Relaxed surfaces of FeCoGe2 (P21)

Miller indices refer to the conventional cell with roughly a = 4.7 Å, b = 4.7 Å, c = 4.7 Å, beta = 90.2°. A slab's termination, or an adsorbate's site, needn't be the most stable one. Unless it was free, the lattice is the bulk crystal's, which may come from another functional.

A (10-1) slab (8 Co, 8 Fe and 16 Ge atoms), relaxed in r2SCAN:
32
Lattice="4.5819 0 0 0 6.5854 0 0 0 26.9376" pbc="T T F"
Ge 0.725 5.75 6.964
Ge 1.616 1.963 7.649
Fe 2.932 6.491 7.737
Co 3.934 2.358 8.539
Co 1.604 4.113 8.587
Ge 3.839 4.62 9.048
Fe 0.581 0.071 9.277
Ge 3.004 0.817 10.025
Ge 0.777 2.49 10.351
Ge 1.523 5.206 10.941
Fe 2.953 3.308 11.011
Co 3.953 5.839 11.774
Co 1.649 0.858 11.902
Ge 3.84 1.463 12.648
Fe 0.593 3.416 12.586
Ge 3.016 4.223 13.271
Ge 0.725 5.822 13.667
Ge 1.549 1.996 14.289
Fe 2.884 0.043 14.351
Co 3.94 2.601 15.036
Co 1.662 4.205 15.164
Fe 0.662 0.15 15.926
Ge 3.814 4.837 15.997
Ge 3.067 0.969 16.586
Ge 0.714 2.641 16.912
Fe 2.873 3.387 17.662
Ge 1.547 5.423 17.889
Co 3.893 5.93 18.349
Co 1.642 1.1 18.399
Fe 0.633 3.553 19.2
Ge 3.906 1.492 19.289
Ge 3.009 4.297 19.974

A (100) slab (12 Co, 12 Fe and 24 Ge atoms), relaxed in r2SCAN:
48
Lattice="4.5819 0 0 0 9.2943 0 0 0 26.9569" pbc="T T F"
Ge 0.885 0.535 6.979
Ge 0.885 5.182 6.979
Co 1.615 2.891 7.331
Co 1.615 7.538 7.331
Ge 3.884 2.868 7.682
Ge 3.884 7.515 7.682
Fe 2.993 0.561 8.193
Fe 2.993 5.208 8.193
Fe 0.571 4.148 9.351
Fe 0.571 8.795 9.351
Ge 1.483 1.881 9.517
Ge 1.483 6.528 9.517
Ge 3.01 4.152 10.38
Ge 3.01 8.799 10.38
Co 3.927 1.76 10.542
Co 3.927 6.407 10.542
Co 1.63 2.841 11.732
Co 1.63 7.488 11.732
Ge 0.712 0.414 11.853
Ge 0.712 5.061 11.853
Ge 3.812 2.701 12.714
Ge 3.812 7.349 12.714
Fe 2.873 0.489 12.882
Fe 2.873 5.136 12.882
Fe 0.582 4.1 14.074
Fe 0.582 8.747 14.074
Ge 1.521 1.887 14.243
Ge 1.521 6.534 14.243
Ge 3.003 4.175 15.104
Ge 3.003 8.822 15.104
Co 3.921 1.747 15.225
Co 3.921 6.395 15.225
Co 1.636 2.829 16.415
Co 1.636 7.476 16.415
Ge 0.719 0.436 16.577
Ge 0.719 5.084 16.577
Ge 3.774 2.708 17.44
Ge 3.774 7.355 17.44
Fe 2.862 0.441 17.606
Fe 2.862 5.088 17.606
Fe 0.702 4.028 18.764
Fe 0.702 8.675 18.764
Ge 1.593 1.721 19.274
Ge 1.593 6.368 19.274
Co 3.906 1.697 19.626
Co 3.906 6.344 19.626
Ge 3.176 4.054 19.978
Ge 3.176 8.701 19.978

A (010) slab (12 Co, 12 Fe and 24 Ge atoms), relaxed in r2SCAN with the first 16 atoms held:
48
Lattice="6.5854 0 0 0.0473 6.6058 0 0 0 26.6551" pbc="T T F"
Fe 0.057 0.794 11.652
Fe 3.374 4.097 11.652
Ge 2.468 1.858 11.775
Ge 5.784 5.161 11.775
Ge 5.206 2.478 12.596
Ge 1.936 5.781 12.596
Co 4.102 0.053 12.712
Co 0.832 3.356 12.712
Fe 3.259 2.509 13.943
Fe 6.575 5.812 13.943
Ge 0.849 1.444 14.066
Ge 4.165 4.747 14.066
Ge 4.696 0.825 14.887
Ge 1.427 4.128 14.887
Co 5.8 3.25 15.003
Co 2.531 6.553 15.003
Ge 2.258 1.74 7.039
Ge 5.574 5.043 7.039
Fe 6.572 0.599 7.286
Fe 3.303 3.902 7.286
Ge 5.162 2.446 7.807
Ge 1.893 5.749 7.807
Co 4.044 0.071 8.153
Co 0.775 3.374 8.153
Fe 3.221 2.529 9.314
Fe 6.537 5.832 9.314
Ge 0.859 1.476 9.493
Ge 4.175 4.779 9.493
Ge 4.703 0.873 10.262
Ge 1.434 4.176 10.262
Co 5.782 3.247 10.412
Co 2.513 6.55 10.412
Fe 0.091 0.77 16.263
Fe 3.408 4.073 16.263
Ge 2.424 1.809 16.411
Ge 5.741 5.112 16.411
Ge 5.251 2.447 17.213
Ge 1.982 5.75 17.213
Co 4.153 0.119 17.255
Co 0.884 3.422 17.255
Fe 3.209 2.69 18.493
Fe 6.525 5.993 18.493
Ge 0.835 1.673 19.074
Ge 4.151 4.976 19.074
Co 2.495 0.055 19.371
Co 5.811 3.358 19.371
Ge 4.716 1.034 19.553
Ge 1.447 4.337 19.553

A (101) slab (8 Co, 8 Fe and 16 Ge atoms), relaxed in r2SCAN:
32
Lattice="4.5819 0 0 0 6.606 0 0 0 26.813" pbc="T T F"
Ge 3.951 3.779 7.037
Ge 2.829 1.37 7.416
Co 1.673 3.355 7.754
Fe 0.504 0.842 8.357
Fe 3.018 5.799 8.437
Ge 0.783 5.144 9.082
Co 3.98 3.211 9.401
Ge 1.589 2.44 9.878
Ge 3.821 0.844 10.354
Co 1.646 0.024 10.901
Ge 3.036 4.751 10.899
Fe 0.628 4.068 11.719
Fe 2.877 2.496 11.862
Co 3.938 6.512 12.549
Ge 0.714 1.808 12.598
Ge 1.554 5.748 13.146
Ge 3.845 4.09 13.668
Ge 3.005 1.423 14.216
Co 1.647 3.325 14.264
Fe 0.586 0.736 14.952
Fe 2.919 5.769 15.094
Co 3.937 3.207 15.912
Ge 0.745 5.086 15.914
Ge 1.531 2.387 16.46
Ge 3.88 0.792 16.936
Co 1.69 0.019 17.412
Ge 3.074 4.693 17.732
Fe 0.727 4.039 18.377
Fe 2.795 2.389 18.457
Co 3.965 6.483 19.06
Ge 0.537 1.863 19.398
Ge 1.661 6.06 19.777

A (110) slab (16 Co, 16 Fe and 32 Ge atoms), relaxed in r2SCAN with the first 28 atoms held:
64
Lattice="8.0226 0 0 2.6557 7.5882 0 0 0 26.7859" pbc="T T F"
Co 8.224 3.63 10.938
Co 5.541 7.424 10.938
Ge 3.645 2.052 10.973
Ge 8.984 5.846 10.973
Co 5.521 0.399 11.718
Co 2.838 4.194 11.718
Fe 5.532 3.271 11.808
Fe 2.849 7.065 11.808
Fe 1.596 1.753 12.607
Ge 7.252 1.783 12.597
Fe 6.935 5.547 12.607
Ge 4.568 5.577 12.597
Ge 3.639 0.21 13.167
Ge 8.978 4.004 13.167
Ge 3.624 3.072 13.618
Ge 8.964 6.866 13.618
Ge 0.923 0.108 14.247
Co 5.502 1.687 14.212
Ge 6.262 3.903 14.247
Co 2.818 5.481 14.212
Co 8.138 2.25 14.992
Co 5.455 6.044 14.992
Fe 2.81 1.328 15.082
Fe 8.149 5.122 15.082
Ge 1.846 3.633 15.871
Fe 4.213 3.604 15.881
Ge 7.185 7.428 15.871
Fe 9.552 7.398 15.881
Ge 6.818 0.021 6.948
Ge 4.135 3.815 6.948
Ge 1.296 0.173 7.525
Ge 6.635 3.967 7.525
Co 5.526 1.886 7.754
Co 2.843 5.68 7.754
Co 8.218 2.188 8.431
Co 5.534 5.982 8.431
Fe 3.022 1.686 8.461
Fe 8.361 5.48 8.461
Ge 1.865 3.772 9.005
Ge 7.204 7.566 9.005
Fe 4.275 3.712 9.383
Fe 9.614 7.507 9.383
Ge 6.354 2.204 9.897
Ge 3.671 5.999 9.897
Ge 1.011 1.232 10.334
Ge 6.35 5.026 10.334
Ge 6.244 2.051 16.472
Ge 3.56 5.845 16.472
Ge 0.935 1.2 16.861
Ge 6.274 4.994 16.861
Co 8.073 3.531 17.407
Co 5.39 7.325 17.407
Ge 3.534 1.97 17.856
Ge 8.873 5.764 17.856
Co 5.351 0.351 18.189
Co 2.667 4.145 18.189
Fe 5.46 3.298 18.34
Fe 2.776 7.092 18.34
Fe 1.451 1.646 19.131
Fe 6.79 5.44 19.131
Ge 7.059 1.62 19.237
Ge 4.375 5.414 19.237
Ge 3.294 0.045 19.756
Ge 8.633 3.839 19.756

A (011) slab (16 Co, 16 Fe and 32 Ge atoms), relaxed in r2SCAN with the first 28 atoms held:
64
Lattice="8.0226 0 0 -2.5781 7.6149 0 0 0 26.7273" pbc="T T F"
Fe 5.013 1.413 10.91
Ge 7.38 1.39 10.93
Fe -0.288 5.22 10.91
Ge 2.079 5.197 10.93
Co 1.107 2.827 11.672
Co 3.829 6.635 11.672
Fe 3.799 3.759 11.808
Fe -1.502 7.567 11.808
Ge 2.984 1.61 12.56
Co 6.493 3.211 12.555
Ge 5.707 5.417 12.56
Co 1.193 7.018 12.555
Ge 5.653 0.746 13.132
Ge 0.353 4.554 13.132
Ge 0.347 1.726 13.595
Ge 3.069 5.534 13.595
Fe 2.396 3.284 14.172
Ge 4.763 3.261 14.193
Ge -0.538 7.068 14.193
Fe 5.118 7.091 14.172
Co 3.79 0.891 14.935
Co -1.51 4.698 14.935
Fe 6.482 1.823 15.07
Fe 1.182 5.63 15.07
Co 1.154 1.274 15.818
Ge 0.367 3.481 15.823
Co 3.876 5.082 15.818
Ge 3.09 7.288 15.823
Ge 0.442 1.611 6.926
Ge 3.165 5.419 6.926
Fe 2.271 3.254 7.631
Ge 4.68 3.306 7.617
Ge -0.621 7.114 7.617
Fe 4.994 7.062 7.631
Co 3.625 1.027 8.508
Co 6.347 4.834 8.508
Fe 6.396 1.855 8.569
Fe 1.096 5.662 8.569
Ge 0.189 3.503 8.88
Ge 2.911 7.31 8.88
Co 1.053 1.323 9.323
Co 3.776 5.131 9.323
Ge 2.893 2.739 9.889
Ge 5.615 6.547 9.889
Ge 5.664 3.672 10.34
Ge 0.364 7.48 10.34
Ge 3.013 2.625 16.4
Ge 5.735 6.432 16.4
Ge 5.795 3.668 16.848
Ge 0.495 7.476 16.848
Fe 5.067 1.413 17.355
Fe -0.233 5.221 17.355
Ge 7.505 1.297 17.746
Ge 2.205 5.105 17.746
Co 1.212 2.85 18.215
Co 3.934 6.657 18.215
Fe 3.946 3.537 18.345
Fe -1.354 7.345 18.345
Co 6.568 3.116 18.985
Co 1.267 6.923 18.985
Ge 2.894 1.456 19.248
Ge 5.617 5.264 19.248
Ge 5.543 0.91 19.691
Ge 0.243 4.718 19.691

A (001) slab (12 Co, 12 Fe and 24 Ge atoms), relaxed in r2SCAN with the first 16 atoms held:
48
Lattice="4.5819 0 0 0 9.3611 0 0 0 26.8131" pbc="T T F"
Fe 2.896 4.094 11.717
Fe 2.896 8.774 11.717
Ge 0.729 3.074 11.815
Ge 0.729 7.755 11.815
Ge 3.02 1.635 12.664
Ge 3.02 6.316 12.664
Fe 0.605 0.616 12.762
Fe 0.605 5.296 12.762
Co 1.666 2.973 14.03
Co 1.666 7.653 14.03
Ge 3.841 3.939 14.157
Ge 3.841 8.619 14.157
Ge 1.55 0.786 14.969
Ge 1.55 5.466 14.969
Co 3.957 1.751 15.096
Co 3.957 6.432 15.096
Ge 0.641 3.067 6.936
Ge 0.641 7.747 6.936
Fe 2.856 4.137 7.254
Fe 2.856 8.817 7.254
Ge 2.856 1.762 7.737
Ge 2.856 6.443 7.737
Fe 0.529 0.623 8.051
Fe 0.529 5.303 8.051
Co 1.648 3.023 9.4
Co 1.648 7.703 9.4
Ge 3.895 3.877 9.542
Ge 3.895 8.557 9.542
Ge 1.605 0.792 10.244
Ge 1.605 5.473 10.244
Co 3.975 1.695 10.476
Co 3.975 6.376 10.476
Fe 2.888 4.11 16.369
Fe 2.888 8.79 16.369
Ge 0.682 3.107 16.496
Ge 0.682 7.787 16.496
Ge 2.964 1.649 17.279
Ge 2.964 6.329 17.279
Fe 0.607 0.649 17.484
Fe 0.607 5.33 17.484
Co 1.701 3.053 18.627
Co 1.701 7.733 18.627
Ge 3.905 3.959 19.052
Ge 3.905 8.639 19.052
Co 4.077 1.659 19.451
Co 4.077 6.339 19.451
Ge 1.755 0.915 19.744
Ge 1.755 5.595 19.744

A (021) slab (20 Co, 20 Fe and 40 Ge atoms), relaxed in r2SCAN with the first 20 atoms held:
80
Lattice="9.3611 0 0 0.029 10.3623 0 0 0 23.0176" pbc="T T F"
Ge 3.074 7.149 9.783
Ge 7.755 7.149 9.783
Co 1.722 1.157 11.227
Co 6.403 1.157 11.227
Ge 0.771 6.173 11.18
Ge 5.452 6.173 11.18
Fe 0.601 3.775 11.309
Fe 5.282 3.775 11.309
Ge 3.91 0.263 11.539
Ge 8.59 0.263 11.539
Ge 1.635 8.923 11.462
Ge 6.316 8.923 11.462
Co 2.958 5.382 11.699
Co 7.639 5.382 11.699
Ge 3.06 2.981 11.838
Ge 7.74 2.981 11.838
Fe 4.094 8.019 11.77
Fe 8.774 8.019 11.77
Ge 0.757 2.004 13.235
Ge 5.437 2.004 13.235
Ge 0.791 4.163 6.984
Ge 5.471 4.163 6.984
Ge 1.788 6.741 7.11
Ge 6.468 6.741 7.11
Ge 2.907 1.028 7.29
Ge 7.587 1.028 7.29
Ge 3.976 8.748 7.26
Ge 8.657 8.748 7.26
Co 1.686 9.364 7.282
Co 6.366 9.364 7.282
Fe 0.496 1.767 7.399
Fe 5.176 1.767 7.399
Co 2.971 3.386 7.656
Co 7.652 3.386 7.656
Fe 4.127 6.062 7.714
Fe 8.808 6.062 7.714
Fe 0.623 7.843 9.106
Fe 5.303 7.843 9.106
Co 1.744 5.328 9.172
Co 6.425 5.328 9.172
Ge 0.747 10.295 9.174
Ge 5.427 10.295 9.174
Ge 1.642 2.747 9.416
Ge 6.323 2.747 9.416
Ge 3.97 4.436 9.47
Ge 8.651 4.436 9.47
Fe 4.068 1.807 9.617
Fe 8.748 1.807 9.617
Co 2.99 9.506 9.667
Co 7.67 9.506 9.667
Co 1.666 7.346 13.285
Co 6.346 7.346 13.285
Fe 0.611 9.966 13.44
Fe 5.291 9.966 13.44
Ge 1.696 4.784 13.516
Ge 6.377 4.784 13.516
Ge 3.935 6.511 13.588
Ge 8.616 6.511 13.588
Co 2.996 1.241 13.723
Co 7.676 1.241 13.723
Fe 4.101 3.92 13.809
Fe 8.781 3.92 13.809
Ge 2.95 9.184 13.943
Ge 7.63 9.184 13.943
Co 1.737 3.161 15.236
Co 6.418 3.161 15.236
Fe 0.539 5.671 15.393
Fe 5.219 5.671 15.393
Co 3.027 7.393 15.626
Co 7.707 7.393 15.626
Ge 0.769 8.104 15.613
Ge 5.45 8.104 15.613
Fe 4.226 10.187 15.674
Fe 8.906 10.187 15.674
Ge 1.8 0.751 15.804
Ge 6.481 0.751 15.804
Ge 4.032 2.5 15.758
Ge 8.713 2.5 15.758
Ge 2.898 5.037 16.106
Ge 7.579 5.037 16.106

A (102) slab (20 Co, 20 Fe and 40 Ge atoms), relaxed in r2SCAN:
80
Lattice="4.5819 0 0 0 20.9282 0 0 0 23.1332" pbc="T T F"
Ge 2.869 10.052 6.935
Ge 2.869 20.516 6.935
Ge 3.974 2.118 7.216
Ge 1.68 3.908 7.205
Ge 3.974 12.582 7.216
Ge 1.68 14.372 7.205
Fe 3.024 7.647 7.252
Fe 3.024 18.111 7.252
Co 3.989 4.771 7.398
Ge 0.779 6.727 7.434
Co 3.989 15.235 7.398
Ge 0.779 17.191 7.434
Fe 0.539 9.127 7.583
Fe 0.539 19.591 7.583
Co 1.688 1.394 7.764
Co 1.688 11.859 7.764
Co 3.947 0.745 9.247
Ge 2.905 5.888 9.151
Co 3.947 11.209 9.247
Ge 2.905 16.352 9.151
Fe 2.936 3.399 9.269
Fe 2.936 13.863 9.269
Ge 3.825 8.565 9.513
Ge 1.567 10.248 9.49
Ge 3.825 19.029 9.513
Ge 1.567 20.712 9.49
Fe 0.602 4.983 9.628
Fe 0.602 15.447 9.628
Ge 0.735 2.579 9.741
Ge 0.735 13.043 9.741
Co 1.592 7.698 9.795
Co 1.592 18.163 9.795
Ge 2.995 1.657 11.234
Ge 2.995 12.121 11.234
Co 3.897 6.978 11.296
Co 3.897 17.442 11.296
Fe 2.898 9.695 11.411
Fe 2.898 20.159 11.411
Ge 3.807 4.365 11.523
Ge 3.807 14.829 11.523
Ge 1.516 6.099 11.61
Ge 1.516 16.563 11.61
Fe 0.607 0.769 11.722
Fe 0.607 11.233 11.722
Co 1.606 3.486 11.837
Co 1.606 13.95 11.837
Ge 0.704 8.807 11.899
Ge 0.704 19.271 11.899
Co 3.883 2.766 13.339
Co 3.883 13.23 13.339
Ge 3.026 7.885 13.393
Ge 3.026 18.349 13.393
Fe 2.893 5.482 13.505
Fe 2.893 15.946 13.505
Ge 3.858 0.216 13.643
Ge 1.534 1.899 13.621
Ge 3.858 10.68 13.643
Ge 1.534 12.363 13.621
Fe 0.645 7.065 13.864
Co 1.656 9.719 13.886
Fe 0.645 17.529 13.864
Co 1.656 20.183 13.886
Ge 0.614 4.576 13.982
Ge 0.614 15.04 13.982
Co 3.979 9.07 15.369
Co 3.979 19.534 15.369
Fe 2.83 1.337 15.55
Fe 2.83 11.801 15.55
Ge 3.07 3.737 15.699
Co 1.698 5.693 15.735
Ge 3.07 14.201 15.699
Co 1.698 16.158 15.735
Fe 0.733 2.817 15.881
Ge 3.971 6.556 15.929
Ge 1.683 8.346 15.917
Fe 0.733 13.282 15.881
Ge 3.971 17.02 15.929
Ge 1.683 18.81 15.917
Ge 0.578 0.412 16.198
Ge 0.578 10.876 16.198

A (210) slab (20 Co, 20 Fe and 40 Ge atoms), relaxed in r2SCAN with the first 20 atoms held:
80
Lattice="9.2943 0 0 4.6325 10.29 0 0 0 23.1291" pbc="T T F"
Ge 7.379 9.194 9.807
Ge 12.026 9.194 9.807
Ge 5.077 10.114 11.238
Ge 9.724 10.114 11.238
Fe 5.186 2.218 11.316
Fe 9.833 2.218 11.316
Fe 4.138 4.804 11.29
Fe 8.785 4.804 11.29
Ge 4.232 7.418 11.48
Ge 8.879 7.418 11.48
Ge 6.577 5.719 11.575
Ge 11.224 5.719 11.575
Co 2.877 0.609 11.761
Co 7.524 0.609 11.761
Co 6.447 8.301 11.81
Co 11.094 8.301 11.81
Ge 2.747 2.985 11.891
Ge 7.394 2.985 11.891
Ge 5.091 3.904 13.322
Ge 9.738 3.904 13.322
Ge 5.239 1.991 6.887
Ge 9.886 1.991 6.887
Ge 6.484 7.962 7.194
Ge 11.131 7.962 7.194
Ge 8.724 9.768 7.166
Ge 13.372 9.768 7.166
Fe 5.097 4.409 7.255
Fe 9.744 4.409 7.255
Fe 4.137 7.125 7.258
Fe 8.784 7.125 7.258
Ge 2.74 5.09 7.549
Ge 7.387 5.09 7.549
Co 2.944 2.705 7.613
Co 7.591 2.705 7.613
Co 1.76 0.133 7.734
Co 6.407 0.133 7.734
Ge 5.181 6.059 9.134
Ge 9.828 6.059 9.134
Fe 4.138 0.761 9.243
Fe 8.785 0.761 9.243
Fe 5.119 8.466 9.188
Fe 9.766 8.466 9.188
Ge 4.204 3.344 9.411
Ge 8.852 3.344 9.411
Ge 1.904 1.672 9.47
Ge 6.551 1.672 9.47
Co 6.464 4.216 9.725
Co 11.111 4.216 9.725
Co 7.54 6.81 9.66
Co 12.187 6.81 9.66
Fe 5.146 6.313 13.416
Fe 9.793 6.313 13.416
Fe 4.185 8.835 13.44
Fe 8.832 8.835 13.44
Ge 4.2 1.219 13.549
Ge 8.847 1.219 13.549
Ge 6.561 9.791 13.658
Ge 11.208 9.791 13.658
Co 2.849 4.619 13.807
Co 7.496 4.619 13.807
Co 1.795 2.046 13.877
Co 6.443 2.046 13.877
Ge 7.402 7.012 13.965
Ge 12.05 7.012 13.965
Fe 4.165 2.625 15.446
Fe 8.812 2.625 15.446
Fe 0.46 0.101 15.457
Fe 5.107 0.101 15.457
Co 7.521 8.783 15.676
Co 12.168 8.783 15.676
Ge 1.89 3.504 15.847
Ge 6.537 3.504 15.847
Ge 4.05 5.334 15.84
Ge 8.698 5.334 15.84
Co 6.369 6.006 15.79
Co 11.016 6.006 15.79
Ge 5.147 7.998 15.765
Ge 9.794 7.998 15.765
Ge 2.722 0.846 16.141
Ge 7.369 0.846 16.141

A (10-2) slab (20 Co, 20 Fe and 40 Ge atoms), relaxed in r2SCAN:
80
Lattice="4.5819 0 0 0 20.8762 0 0 0 23.1519" pbc="T T F"
Ge 0.335 10.291 6.623
Ge 0.335 20.729 6.623
Ge 1.872 1.776 6.898
Ge 1.633 8.031 6.88
Ge 1.872 12.215 6.898
Ge 1.633 18.469 6.88
Ge 4.185 4.837 7.49
Fe 3.915 7.357 7.517
Ge 4.185 15.275 7.49
Fe 3.915 17.795 7.517
Co 1.932 3.96 7.565
Co 1.932 14.398 7.565
Co 4.154 2.346 7.687
Co 4.154 12.784 7.687
Fe 2.77 10.103 7.762
Fe 2.77 20.541 7.762
Ge 1.764 5.815 9.003
Ge 1.764 16.253 9.003
Fe 0.774 0.306 9.116
Fe 0.774 10.744 9.116
Co 1.776 8.117 9.313
Co 1.776 18.555 9.313
Ge 0.884 2.921 9.495
Ge 0.884 13.359 9.495
Ge 3.172 1.273 9.569
Ge 3.172 11.711 9.569
Co 4.128 6.445 9.711
Ge 4.007 8.835 9.667
Co 4.128 16.883 9.711
Ge 4.007 19.273 9.667
Fe 3.113 3.915 9.762
Fe 3.113 14.353 9.762
Ge 1.728 9.902 11.173
Ge 1.728 20.34 11.173
Fe 0.79 4.487 11.3
Fe 0.79 14.925 11.3
Co 1.858 1.858 11.408
Co 1.858 12.296 11.408
Ge 0.883 7.131 11.48
Ge 0.883 17.569 11.48
Co 4.149 0.278 11.744
Ge 3.174 5.442 11.672
Co 4.149 10.716 11.744
Ge 3.174 15.881 11.672
Fe 3.081 8.087 11.852
Fe 3.081 18.525 11.852
Ge 4.019 2.672 11.979
Ge 4.019 13.11 11.979
Co 1.837 6.128 13.441
Fe 0.822 8.658 13.389
Co 1.837 16.566 13.441
Fe 0.822 19.096 13.389
Ge 1.716 3.738 13.485
Ge 1.716 14.176 13.485
Ge 0.881 0.862 13.583
Ge 0.881 11.301 13.583
Ge 3.175 9.653 13.657
Ge 3.175 20.091 13.657
Co 4.067 4.457 13.839
Co 4.067 14.895 13.839
Fe 3.065 1.829 14.036
Fe 3.065 12.267 14.036
Ge 4.055 6.758 14.149
Ge 4.055 17.196 14.149
Fe 0.48 2.47 15.39
Fe 0.48 12.909 15.39
Co 1.863 10.228 15.465
Co 1.863 20.666 15.465
Fe 1.624 5.216 15.635
Co 4.222 8.613 15.587
Fe 1.624 15.654 15.635
Co 4.222 19.052 15.587
Ge 1.894 7.737 15.662
Ge 1.894 18.175 15.662
Ge 4.163 0.359 16.254
Ge 3.924 4.542 16.272
Ge 4.163 10.797 16.254
Ge 3.924 14.98 16.272
Ge 2.626 2.282 16.529
Ge 2.626 12.72 16.529

A (201) slab (20 Co, 20 Fe and 40 Ge atoms), relaxed in r2SCAN:
80
Lattice="4.5819 0 0 0 20.8387 0 0 0 24.9977" pbc="T T F"
Ge 0.652 5.301 7.161
Ge 0.652 15.72 7.161
Ge 1.644 1.236 7.814
Ge 1.644 11.655 7.814
Fe 2.906 4.894 8.061
Fe 2.906 15.314 8.061
Co 1.611 7.226 8.345
Co 1.611 17.645 8.345
Ge 3.874 7.05 8.644
Ge 3.874 17.47 8.644
Co 3.961 0.799 8.736
Fe 0.653 3.371 8.677
Co 3.961 11.218 8.736
Fe 0.653 13.79 8.677
Ge 0.764 9.36 8.751
Ge 0.764 19.78 8.751
Ge 3.024 2.919 9.412
Ge 3.024 13.339 9.412
Ge 1.501 5.429 9.917
Fe 2.933 9.019 9.937
Ge 1.501 15.848 9.917
Fe 2.933 19.438 9.937
Co 1.673 1.19 10.279
Co 1.673 11.609 10.279
Co 3.905 4.919 10.718
Fe 0.585 7.604 10.681
Co 3.905 15.338 10.718
Fe 0.585 18.023 10.681
Ge 3.867 0.617 11.025
Ge 3.867 11.037 11.025
Ge 0.714 3.13 11.254
Ge 0.714 13.549 11.254
Ge 3.022 7.152 11.591
Ge 3.022 17.572 11.591
Ge 1.54 9.653 11.867
Ge 1.54 20.072 11.867
Fe 2.912 2.775 12.149
Fe 2.912 13.194 12.149
Co 1.635 5.401 12.288
Co 1.635 15.821 12.288
Co 3.926 9.091 12.71
Co 3.926 19.51 12.71
Fe 0.621 1.298 12.849
Fe 0.621 11.717 12.849
Ge 3.831 4.839 13.131
Ge 3.831 15.258 13.131
Ge 0.731 7.339 13.406
Ge 0.731 17.759 13.406
Ge 3.005 0.943 13.743
Ge 3.005 11.362 13.743
Ge 1.576 3.455 13.973
Ge 1.576 13.875 13.973
Fe 2.876 6.888 14.317
Co 1.614 9.573 14.279
Fe 2.876 17.307 14.317
Co 1.614 19.992 14.279
Co 3.964 2.883 14.719
Co 3.964 13.302 14.719
Fe 0.642 5.473 15.061
Ge 3.792 9.063 15.08
Fe 0.642 15.893 15.061
Ge 3.792 19.483 15.08
Ge 0.733 1.153 15.586
Ge 0.733 11.572 15.586
Ge 3.055 5.132 16.247
Ge 3.055 15.551 16.247
Fe 2.944 0.702 16.321
Co 1.67 3.274 16.261
Fe 2.944 11.121 16.321
Co 1.67 13.693 16.261
Ge 1.583 7.442 16.354
Ge 1.583 17.861 16.354
Co 3.902 7.266 16.653
Co 3.902 17.685 16.653
Fe 0.615 9.598 16.936
Fe 0.615 20.017 16.936
Ge 3.935 2.837 17.183
Ge 3.935 13.256 17.183
Ge 2.943 9.191 17.837
Ge 2.943 19.61 17.837
